Relaxed crystal structures

YbNi4As2 (P42/mnm), relaxed in r2SCAN:
{"group": "P4_2/mnm", "cell": {"a": 7.212, "c": 3.698}, "sites": [["Yb", "2a", 0, 0, 0], ["Ni", "8i", 0.1551, 0.5857, 0], ["As", "4f", 0.2806, 0.2806, 0]]}

NaPt4As2 (P42/mnm), relaxed in r2SCAN:
{"group": "P4_2/mnm", "cell": {"a": 7.927, "c": 3.854}, "sites": [["Na", "2a", 0, 0, 0], ["Pt", "8i", 0.1724, 0.5768, 0], ["As", "4f", 0.2726, 0.2726, 0]]}

MgRh4As2 (P42/mnm), relaxed in r2SCAN:
{"group": "P4_2/mnm", "cell": {"a": 7.727, "c": 3.692}, "sites": [["Mg", "2a", 0, 0, 0], ["Rh", "8i", 0.1829, 0.5556, 0], ["As", "4f", 0.2514, 0.2514, 0]]}

MgPd4As2 (P42/mnm), relaxed in r2SCAN:
{"group": "P4_2/mnm", "cell": {"a": 8.559, "c": 3.204}, "sites": [["Mg", "2a", 0, 0, 0], ["Pd", "8i", 0.2127, 0.5404, 0], ["As", "4f", 0.2587, 0.2587, 0]]}

Na4HgAs2 (R-3m), relaxed in r2SCAN:
{"group": "R-3m", "cell": {"a": 5.091, "c": 26.294}, "sites": [["Hg", "3a", 0, 0, 0], ["As", "6c", 0, 0, 0.0945], ["Na", "6c", 0, 0, 0.2074], ["Na", "6c", 0, 0, 0.4021]]}

K4HgAs2 (R-3m), relaxed in r2SCAN:
{"group": "R-3m", "cell": {"a": 5.751, "c": 27.908}, "sites": [["Hg", "3a", 0, 0, 0], ["As", "6c", 0, 0, 0.0891], ["K", "6c", 0, 0, 0.2073], ["K", "6c", 0, 0, 0.3885]]}

Li4PtAs2 (Pnnm), relaxed in r2SCAN:
{"group": "Pnnm", "cell": {"a": 7.522, "b": 8.043, "c": 3.782}, "sites": [["Pt", "2a", 0, 0, 0], ["As", "4g", 0.3005, 0.393, 0], ["Li", "4g", 0.0601, 0.6598, 0], ["Li", "4g", 0.6275, 0.2972, 0]]}

LiNi4As2 (P42/mnm), relaxed in r2SCAN:
{"group": "P4_2/mnm", "cell": {"a": 7.043, "c": 3.676}, "sites": [["Li", "2a", 0, 0, 0], ["Ni", "8i", 0.1601, 0.5818, 0], ["As", "4f", 0.2722, 0.2722, 0]]}

CaPt4As2 (P42/mnm), relaxed in r2SCAN:
{"group": "P4_2/mnm", "cell": {"a": 7.934, "c": 3.889}, "sites": [["Ca", "2a", 0, 0, 0], ["Pt", "8i", 0.1758, 0.5747, 0], ["As", "4f", 0.2749, 0.2749, 0]]}

Li4HgAs2 (Pmma), relaxed in r2SCAN:
{"group": "Pmma", "cell": {"a": 8.671, "b": 4.382, "c": 6.407}, "sites": [["Hg", "2e", 0.25, 0, 0.7127], ["As", "2a", 0, 0, 0], ["As", "2f", 0.25, 0.5, 0.4749], ["Li", "2e", 0.25, 0, 0.2587], ["Li", "4j", -0.0064, 0.5, 0.2742], ["Li", "2f", 0.25, 0.5, 0.0118]]}

Li4HgAs2 (C2/m), relaxed in r2SCAN:
{"group": "I2/m", "cell": {"a": 6.196, "b": 6.436, "c": 12.131, "beta": 89.89}, "sites": [["Hg", "4g", 0, 0.2704, 0], ["As", "4i", 0.2663, 0, 0.1189], ["As", "4i", 0.7637, 0, 0.3559], ["Li", "4h", 0.5, 0.2856, 0], ["Li", "8j", 0.026, 0.2514, 0.2407], ["Li", "4i", 0.7206, 0, 0.1215]]}

Li4HgAs2 (Ima2), relaxed in r2SCAN:
{"group": "Ima2", "cell": {"a": 6.313, "b": 6.137, "c": 12.555}, "sites": [["Li", "4a", 0, 0, 0], ["Li", "4a", 0, 0, 0.2304], ["Li", "4a", 0, 0, 0.5192], ["Li", "4b", 0.25, 0.2165, 0.3754], ["Hg", "4a", 0, 0, 0.7427], ["As", "4b", 0.25, 0.2373, 0.115], ["As", "4b", 0.25, 0.7319, 0.879]]}

Li4AuAs2 (C2/m), relaxed in r2SCAN:
{"group": "I2/m", "cell": {"a": 5.965, "b": 6.46, "c": 11.842, "beta": 89.71}, "sites": [["Au", "4g", 0, 0.2848, 0], ["As", "4i", 0.2495, 0, 0.1116], ["As", "4i", 0.7621, 0, 0.3562], ["Li", "4h", 0.5, 0.2839, 0], ["Li", "8j", 0.0271, 0.2593, 0.2403], ["Li", "4i", 0.7556, 0, 0.1176]]}
